Relaxed structures: Ag9In4 with Au on 7 of 36 Ag sites and Zn on 3 of 16 In sites

The cell and atoms relaxed within their starting symmetry. The learned potential PET-MAD chose the sites of any additives.

The crystal (Ag29Au7In13Zn3), relaxed in r2SCAN:
{"group": "Cm", "cell": {"a": 13.927, "b": 13.954, "c": 9.858, "beta": 90.14}, "sites": [["Ag", "2a", 0.0148, 0.5, 0.1462], ["Ag", "2a", 0.1086, 0, 0.8908], ["Ag", "2a", 0.1547, 0.5, 0.6554], ["Ag", "2a", 0.1755, 0, 0.1754], ["Ag", "2a", 0.3026, 0.5, 0.4599], ["Ag", "2a", 0.3304, 0.5, 0.1698], ["Ag", "2a", 0.3434, 0, 0.6585], ["Ag", "2a", 0.3958, 0.5, 0.8925], ["Ag", "2a", 0.4972, 0.5, 0.3564], ["Ag", "2a", 0.4975, 0, 0.8479], ["Ag", "2a", 0.4979, 0.5, 0.6402], ["Ag", "4b", 0.0028, 0.1069, 0.1058], ["Ag", "4b", 0.175, 0.3652, 0.198], ["Ag", "4b", 0.1759, 0.3275, 0.4957], ["Ag", "4b", 0.1786, 0.1788, 0.9936], ["Ag", "4b", 0.3206, 0.3229, 0.998], ["Ag", "4b", 0.3279, 0.1807, 0.5125], ["Ag", "4b", 0.3606, 0.1705, 0.8122], ["Ag", "4b", 0.4985, 0.3257, 0.827], ["Ag", "4b", 0.5, 0.1596, 0.3388], ["Au", "2a", 0.1822, 0, 0.4763], ["Au", "4b", 0.1388, 0.3312, 0.8113], ["Au", "4b", 0.3273, 0.151, 0.1799], ["Au", "4b", 0.4986, 0.309, 0.5335], ["In", "2a", 0.1885, 0.5, 0.9637], ["In", "2a", 0.315, 0, 0.9712], ["In", "2a", 0.3695, 0, 0.3656], ["In", "4b", 0.0034, 0.3126, 0.0353], ["In", "4b", 0.1395, 0.1726, 0.316], ["In", "4b", 0.1711, 0.1419, 0.6855], ["In", "4b", 0.325, 0.3638, 0.688], ["In", "4b", 0.3638, 0.3277, 0.3145], ["Zn", "2a", 0.1075, 0.5, 0.3919], ["Zn", "4b", 0.0023, 0.3753, 0.6237]]}
